Relaxed structures: R-3m YOF(0001) on Pm-3m SrTiO3(100)

6 cells of YOF(0001) on 5 of SrTiO3(100), with [1-210] along [010]; the film is strained by +3.1% and −0.8% in the plane and −0.9% along its normal. The learned potential PET-MAD placed the film on the substrate, for up to three pairs of terminations. DFT then relaxed up to 6 Å on each side of the interface, with the rest of the substrate held and the rest of the film rigid, and the same atoms of each slab alone.

The interface (36 F, 111 O, 25 Sr, 25 Ti and 36 Y atoms), relaxed in r2SCAN+rVV10:
233
Lattice="3.902 0 0 0 19.5099 0 0 0 50.4" pbc="T T F"
O 1.989 0.035 6.583
O 0.046 1.98 6.589
O 1.989 3.937 6.583
O 0.046 5.881 6.589
O 1.989 7.839 6.583
O 0.046 9.783 6.589
O 1.989 11.741 6.583
O 0.046 13.685 6.589
O 1.989 15.643 6.583
O 0.046 17.587 6.589
Ti 1.89 1.905 6.677
Ti 1.89 5.806 6.677
Ti 1.89 9.708 6.677
Ti 1.89 13.61 6.677
Ti 1.89 17.512 6.677
Sr 3.867 3.886 8.417
Sr 3.867 7.787 8.417
Sr 3.867 11.69 8.417
Sr 3.867 15.591 8.417
Sr 3.867 19.494 8.417
O 1.97 1.957 8.517
O 1.97 5.859 8.517
O 1.97 9.761 8.517
O 1.97 13.663 8.517
O 1.97 17.565 8.517
O 1.979 0 10.468
Ti 1.908 1.948 10.485
O 0.022 1.952 10.468
O 1.979 3.902 10.468
Ti 1.908 5.85 10.485
O 0.022 5.854 10.468
O 1.979 7.804 10.468
O 0.022 9.756 10.468
Ti 1.908 9.752 10.485
O 1.979 11.707 10.468
O 0.022 13.658 10.468
Ti 1.908 13.654 10.485
O 1.979 15.608 10.468
O 0.022 17.56 10.468
Ti 1.908 17.556 10.485
Sr 0 0 12.407
O 1.951 1.951 12.407
Sr 0 3.902 12.407
O 1.951 5.853 12.407
Sr 0 7.804 12.407
O 1.951 9.755 12.407
Sr 0 11.706 12.407
O 1.951 13.657 12.407
Sr 0 15.608 12.407
O 1.951 17.559 12.407
O 1.951 0 14.358
O 0 1.951 14.358
Ti 1.951 1.951 14.358
O 1.951 3.902 14.358
O 0 5.853 14.358
Ti 1.951 5.853 14.358
O 1.951 7.804 14.358
O 0 9.755 14.358
Ti 1.951 9.755 14.358
O 1.951 11.706 14.358
O 0 13.657 14.358
Ti 1.951 13.657 14.358
O 1.951 15.608 14.358
O 0 17.559 14.358
Ti 1.951 17.559 14.358
Sr 0 0 16.309
O 1.951 1.951 16.309
Sr 0 3.902 16.309
O 1.951 5.853 16.309
Sr 0 7.804 16.309
O 1.951 9.755 16.309
Sr 0 11.706 16.309
O 1.951 13.657 16.309
Sr 0 15.608 16.309
O 1.951 17.559 16.309
O 1.951 0 18.26
O 0 1.951 18.26
Ti 1.951 1.951 18.26
O 1.951 3.902 18.26
O 0 5.853 18.26
Ti 1.951 5.853 18.26
O 1.951 7.804 18.26
O 0 9.755 18.26
Ti 1.951 9.755 18.26
O 1.951 11.706 18.26
O 0 13.657 18.26
Ti 1.951 13.657 18.26
O 1.951 15.608 18.26
O 0 17.559 18.26
Ti 1.951 17.559 18.26
O 1.98 1.953 20.207
Sr 0.003 3.902 20.155
O 1.936 5.843 20.201
Sr 3.898 7.806 20.157
O 1.942 9.752 20.201
Sr 0 11.713 20.168
O 1.98 13.664 20.208
Sr 3.899 15.605 20.171
O 1.917 17.563 20.21
Sr 3.901 19.505 20.161
O 1.95 0.019 22.146
O 1.956 3.895 22.132
O 1.943 7.782 22.141
O 0.037 1.955 22.165
Ti 1.96 1.956 22.198
Ti 1.95 5.843 22.194
O 3.883 5.845 22.156
Ti 1.944 9.743 22.201
O 3.889 9.748 22.15
O 1.951 11.697 22.186
O 0.034 13.658 22.158
Ti 1.943 13.661 22.225
O 1.947 15.626 22.2
Ti 1.94 17.574 22.214
O 3.858 17.565 22.164
Sr 0.017 0.032 23.893
Sr 3.854 3.903 23.879
Sr 0.07 7.774 23.884
Sr 3.824 11.67 23.911
Sr 0.006 15.641 23.925
O 1.882 5.798 24.127
O 1.913 9.681 24.101
O 2.087 13.665 24.109
O 1.796 17.654 24.128
O 2.089 1.98 24.152
F 0.811 0.654 26.3
F 3.05 4.088 26.315
F 0.865 7.465 26.35
F 3.179 16.772 26.314
F 3.099 10.71 26.429
F 0.885 13.779 26.55
Y 2.886 1.883 27.248
Y 1.021 5.225 27.306
Y 2.939 8.505 27.445
Y 0.968 18.079 27.363
Y 2.95 14.856 27.531
Y 1.007 11.7 27.557
O 0.99 2.969 27.823
O 2.931 6.285 27.9
O 2.887 19.146 27.868
O 1.016 9.516 28.025
O 1.049 15.949 28.044
O 2.933 12.706 28.105
O 2.931 1.918 29.52
O 0.991 5.178 29.556
O 0.958 18.204 29.626
O 2.955 8.431 29.67
O 2.969 14.938 29.748
O 0.991 11.677 29.769
Y 0.98 2.98 30.088
Y 2.915 19.26 30.136
Y 2.943 6.227 30.155
Y 1.008 16.026 30.247
Y 1.001 9.483 30.254
Y 2.947 12.752 30.301
F 0.982 0.873 31.193
F 2.94 4.077 31.175
F 0.997 7.306 31.226
F 2.93 17.135 31.243
F 2.943 10.563 31.277
F 1.003 13.853 31.284
F 0.99 3.051 32.602
F 2.941 6.303 32.602
F 0.99 9.554 32.602
F 2.941 12.806 32.602
F 0.99 16.058 32.602
F 2.941 19.309 32.602
Y 0.99 0.882 33.636
Y 2.941 4.133 33.636
Y 0.99 7.385 33.636
Y 2.941 10.637 33.636
Y 0.99 13.888 33.636
Y 2.941 17.14 33.636
O 2.941 1.946 34.177
O 0.99 5.197 34.177
O 2.941 8.449 34.177
O 0.99 11.701 34.177
O 2.941 14.952 34.177
O 0.99 18.204 34.177
O 0.991 0.886 35.894
O 2.942 4.138 35.894
O 0.991 7.39 35.894
O 2.942 10.641 35.894
O 0.991 13.893 35.894
O 2.942 17.145 35.894
Y 2.942 1.95 36.437
Y 0.991 5.202 36.437
Y 2.942 8.454 36.437
Y 0.991 11.705 36.437
Y 2.942 14.957 36.437
Y 0.991 18.209 36.437
F 0.991 3.033 37.469
F 2.942 6.285 37.469
F 0.991 9.537 37.469
F 2.942 12.788 37.469
F 0.991 16.04 37.469
F 2.942 19.291 37.469
F 2.941 1.967 38.826
F 0.99 5.219 38.826
F 2.941 8.47 38.826
F 0.99 11.722 38.826
F 2.941 14.974 38.826
F 0.99 18.225 38.826
Y 0.986 3.067 39.872
Y 2.937 6.319 39.872
Y 0.986 9.57 39.872
Y 2.937 12.822 39.872
Y 0.986 16.074 39.872
Y 2.937 19.325 39.872
O 0.989 0.877 40.421
O 2.94 4.129 40.421
O 0.989 7.38 40.421
O 2.94 10.632 40.421
O 0.989 13.884 40.421
O 2.94 17.135 40.421
O 0.992 3.089 42.103
O 2.943 6.341 42.103
O 0.992 9.593 42.103
O 2.943 12.844 42.103
O 0.992 16.096 42.103
O 2.943 19.348 42.103
Y 0.99 0.896 42.661
Y 2.941 4.147 42.661
Y 0.99 7.399 42.661
Y 2.941 10.651 42.661
Y 0.99 13.902 42.661
Y 2.941 17.154 42.661
F 2.944 2.016 43.704
F 0.993 5.267 43.704
F 2.944 8.519 43.704
F 0.993 11.77 43.704
F 2.944 15.022 43.704
F 0.993 18.274 43.704

The strained slab of R-3m YOF(0001) alone (36 F, 36 O and 36 Y atoms), relaxed in r2SCAN+rVV10:
108
Lattice="3.902 0 0 0 19.5099 0 0 0 30.72" pbc="T T F"
F 0.982 0.782 6.709
F 2.933 4.034 6.708
F 0.98 7.286 6.709
F 2.933 10.537 6.708
F 0.983 13.789 6.708
F 2.933 17.04 6.708
Y 2.932 1.9 7.752
Y 0.98 5.152 7.752
Y 2.933 8.404 7.752
Y 0.982 11.655 7.752
Y 2.932 14.907 7.751
Y 0.981 18.159 7.752
O 0.981 2.959 8.302
O 2.932 6.211 8.302
O 0.982 9.463 8.302
O 2.933 12.714 8.302
O 0.982 15.966 8.302
O 2.932 19.217 8.302
O 2.932 1.921 9.986
O 0.98 5.173 9.986
O 2.933 8.425 9.986
O 0.982 11.676 9.986
O 2.932 14.928 9.985
O 0.981 18.18 9.986
Y 0.981 2.985 10.535
Y 2.931 6.236 10.535
Y 0.982 9.488 10.535
Y 2.932 12.739 10.534
Y 0.981 15.991 10.535
Y 2.932 19.243 10.535
F 0.981 0.831 11.569
F 2.932 4.082 11.569
F 0.981 7.334 11.569
F 2.933 10.586 11.569
F 0.981 13.837 11.569
F 2.932 17.089 11.569
F 0.98 3.045 12.935
F 2.931 6.297 12.935
F 0.98 9.549 12.935
F 2.931 12.8 12.935
F 0.98 16.052 12.935
F 2.931 19.303 12.935
Y 0.98 0.876 13.969
Y 2.931 4.128 13.969
Y 0.98 7.379 13.969
Y 2.931 10.631 13.969
Y 0.98 13.883 13.969
Y 2.931 17.134 13.969
O 2.93 1.94 14.51
O 0.979 5.192 14.51
O 2.93 8.443 14.51
O 0.979 11.695 14.51
O 2.93 14.947 14.51
O 0.979 18.198 14.51
O 0.98 0.881 16.227
O 2.932 4.132 16.227
O 0.98 7.384 16.227
O 2.932 10.636 16.227
O 0.98 13.887 16.227
O 2.932 17.139 16.227
Y 2.932 1.945 16.77
Y 0.981 5.196 16.77
Y 2.932 8.448 16.77
Y 0.981 11.7 16.77
Y 2.932 14.951 16.77
Y 0.981 18.203 16.77
F 0.98 3.027 17.802
F 2.931 6.279 17.802
F 0.98 9.531 17.802
F 2.931 12.782 17.802
F 0.98 16.034 17.802
F 2.931 19.286 17.802
F 2.931 1.961 19.159
F 0.98 5.213 19.159
F 2.931 8.465 19.159
F 0.98 11.716 19.159
F 2.931 14.968 19.159
F 0.98 18.22 19.159
Y 0.976 3.061 20.205
Y 2.927 6.313 20.205
Y 0.976 9.565 20.205
Y 2.927 12.816 20.205
Y 0.976 16.068 20.205
Y 2.927 19.32 20.205
O 0.979 0.871 20.754
O 2.93 4.123 20.754
O 0.979 7.375 20.754
O 2.93 10.626 20.754
O 0.979 13.878 20.754
O 2.93 17.13 20.754
O 0.981 3.084 22.436
O 2.932 6.335 22.436
O 0.981 9.587 22.436
O 2.932 12.839 22.436
O 0.981 16.09 22.436
O 2.932 19.342 22.436
Y 0.98 0.89 22.994
Y 2.931 4.142 22.994
Y 0.98 7.393 22.994
Y 2.931 10.645 22.994
Y 0.98 13.897 22.994
Y 2.931 17.148 22.994
F 2.934 2.01 24.037
F 0.983 5.261 24.037
F 2.934 8.513 24.037
F 0.983 11.765 24.037
F 2.934 15.017 24.037
F 0.983 18.268 24.037

The interface (36 F, 111 O, 25 Sr, 25 Ti and 36 Y atoms), relaxed in r2SCAN+rVV10:
233
Lattice="3.902 0 0 0 19.5099 0 0 0 50.4" pbc="T T F"
O 1.948 1.948 6.655
O 1.948 5.85 6.655
O 1.948 9.752 6.655
O 1.948 13.654 6.655
O 1.948 17.556 6.655
Sr 0.004 0.002 6.864
Sr 0.004 3.904 6.864
Sr 0.004 7.806 6.864
Sr 0.004 11.708 6.864
Sr 0.004 15.61 6.864
O 3.901 1.949 8.601
Ti 1.952 1.952 8.556
O 1.95 3.9 8.6
Ti 1.952 5.854 8.556
O 3.901 5.851 8.601
O 1.95 7.802 8.6
Ti 1.952 9.756 8.556
O 3.901 9.753 8.601
O 1.95 11.704 8.6
Ti 1.952 13.658 8.556
O 3.901 13.655 8.601
O 1.95 15.606 8.6
Ti 1.952 17.56 8.556
O 3.901 17.557 8.601
O 1.95 19.508 8.6
Sr 0.002 0.001 10.609
O 1.95 1.949 10.567
Sr 0.002 3.903 10.609
O 1.95 5.851 10.567
Sr 0.002 7.805 10.609
O 1.95 9.753 10.567
Sr 0.002 11.707 10.609
O 1.95 13.655 10.567
Sr 0.002 15.609 10.609
O 1.95 17.557 10.567
O 1.951 0 12.502
O 0 1.951 12.502
Ti 1.951 1.951 12.502
O 1.951 3.902 12.502
O 0 5.853 12.502
Ti 1.951 5.853 12.502
O 1.951 7.804 12.502
O 0 9.755 12.502
Ti 1.951 9.755 12.502
O 1.951 11.706 12.502
O 0 13.657 12.502
Ti 1.951 13.657 12.502
O 1.951 15.608 12.502
O 0 17.559 12.502
Ti 1.951 17.559 12.502
Sr 0 0 14.453
O 1.951 1.951 14.453
Sr 0 3.902 14.453
O 1.951 5.853 14.453
Sr 0 7.804 14.453
O 1.951 9.755 14.453
Sr 0 11.706 14.453
O 1.951 13.657 14.453
Sr 0 15.608 14.453
O 1.951 17.559 14.453
O 1.951 0 16.404
O 0 1.951 16.404
Ti 1.951 1.951 16.404
O 1.951 3.902 16.404
O 0 5.853 16.404
Ti 1.951 5.853 16.404
O 1.951 7.804 16.404
O 0 9.755 16.404
Ti 1.951 9.755 16.404
O 1.951 11.706 16.404
O 0 13.657 16.404
Ti 1.951 13.657 16.404
O 1.951 15.608 16.404
O 0 17.559 16.404
Ti 1.951 17.559 16.404
Sr 0 0 18.355
O 1.951 1.951 18.355
Sr 0 3.902 18.355
O 1.951 5.853 18.355
Sr 0 7.804 18.355
O 1.951 9.755 18.355
Sr 0 11.706 18.355
O 1.951 13.657 18.355
Sr 0 15.608 18.355
O 1.951 17.559 18.355
O 1.959 0.037 20.186
Ti 1.947 5.82 20.243
O 0.001 5.862 20.241
Ti 1.943 1.92 20.277
O 0.006 1.964 20.33
O 1.956 3.878 20.275
Ti 1.938 9.779 20.324
O 1.964 11.691 20.287
Ti 1.915 13.619 20.347
O 0.014 13.674 20.291
Ti 1.933 17.537 20.258
O 0.005 17.583 20.262
O 1.956 7.81 20.366
O 0.008 9.742 20.355
O 1.959 15.642 20.363
Sr 3.88 0.023 22.191
O 1.943 5.709 22.156
Sr 3.898 7.751 22.243
O 1.957 17.875 22.172
O 1.966 1.801 22.332
Sr 3.898 3.761 22.33
O 1.967 13.623 22.266
Sr 3.876 15.596 22.314
O 1.957 9.844 22.4
Sr 3.88 11.701 22.611
Ti 1.976 5.698 23.949
O 0.02 17.677 23.929
O 3.887 5.84 23.957
O 1.947 7.723 23.974
O 1.965 15.808 23.971
Ti 1.877 17.615 23.984
O 0.044 1.94 24.227
O 1.961 3.884 24.188
Ti 1.924 9.509 24.249
Ti 1.883 13.709 24.206
O 0.031 13.833 24.152
Ti 1.869 1.829 24.254
O 1.968 11.898 24.405
O 0.028 9.703 24.463
O 1.985 19.506 24.725
F 1.981 14.509 26.146
F 2.008 2.134 26.309
F 1.994 8.749 26.31
F 0.078 5.311 26.542
F 0.05 11.737 26.634
F 0.073 18.173 26.562
Y 2.022 19.319 27.222
Y 0.062 3.15 27.398
Y 0.065 16.01 27.404
Y 2.011 6.36 27.526
Y 0.048 9.637 27.461
Y 2.006 12.724 27.512
O 0.064 0.962 27.854
O 2.018 16.978 27.851
O 2.018 4.18 27.995
O 0.057 7.46 27.995
O 0.05 13.904 28.038
O 2.001 10.591 28.083
O 2.014 19.318 29.521
O 0.063 3.101 29.644
O 0.064 16.133 29.647
O 2.008 6.364 29.693
O 0.052 9.605 29.746
O 2.005 12.839 29.733
Y 0.064 0.883 30.1
Y 2.013 4.137 30.228
Y 0.055 13.932 30.24
Y 2.014 17.172 30.151
Y 0.057 7.444 30.253
Y 2.003 10.661 30.286
F 2.012 1.97 31.196
F 0.058 5.253 31.249
F 2.011 15.039 31.242
F 0.061 18.297 31.211
F 2.006 8.487 31.281
F 0.055 11.772 31.287
F 0.058 0.968 32.612
F 2.009 4.22 32.612
F 0.058 7.471 32.612
F 2.009 10.723 32.612
F 0.058 13.975 32.612
F 2.009 17.226 32.612
Y 2.009 2.051 33.645
Y 0.058 5.302 33.645
Y 2.009 8.554 33.645
Y 0.058 11.806 33.645
Y 2.009 15.057 33.645
Y 0.058 18.309 33.645
O 0.058 3.114 34.187
O 2.009 6.366 34.187
O 0.058 9.618 34.187
O 2.009 12.869 34.187
O 0.058 16.121 34.187
O 2.009 19.373 34.187
O 2.01 2.055 35.904
O 0.059 5.307 35.904
O 2.01 8.558 35.904
O 0.059 11.81 35.904
O 2.01 15.062 35.904
O 0.059 18.313 35.904
Y 0.059 3.119 36.447
Y 2.01 6.371 36.447
Y 0.059 9.623 36.447
Y 2.01 12.874 36.447
Y 0.059 16.126 36.447
Y 2.01 19.377 36.447
F 0.059 0.95 37.479
F 2.01 4.202 37.479
F 0.059 7.454 37.479
F 2.01 10.705 37.479
F 0.059 13.957 37.479
F 2.01 17.209 37.479
F 0.058 3.136 38.836
F 2.009 6.387 38.836
F 0.058 9.639 38.836
F 2.009 12.891 38.836
F 0.058 16.142 38.836
F 2.009 19.394 38.836
Y 0.054 0.984 39.882
Y 2.005 4.236 39.882
Y 0.054 7.487 39.882
Y 2.005 10.739 39.882
Y 0.054 13.991 39.882
Y 2.005 17.242 39.882
O 2.008 2.046 40.43
O 0.057 5.298 40.43
O 2.008 8.549 40.43
O 0.057 11.801 40.43
O 2.008 15.052 40.43
O 0.057 18.304 40.43
O 0.06 1.007 42.113
O 2.011 4.258 42.113
O 0.06 7.51 42.113
O 2.011 10.762 42.113
O 0.06 14.013 42.113
O 2.011 17.265 42.113
Y 2.009 2.065 42.67
Y 0.058 5.316 42.67
Y 2.009 8.568 42.67
Y 0.058 11.82 42.67
Y 2.009 15.071 42.67
Y 0.058 18.323 42.67
F 0.061 3.184 43.714
F 2.012 6.436 43.714
F 0.061 9.688 43.714
F 2.012 12.939 43.714
F 0.061 16.191 43.714
F 2.012 19.443 43.714
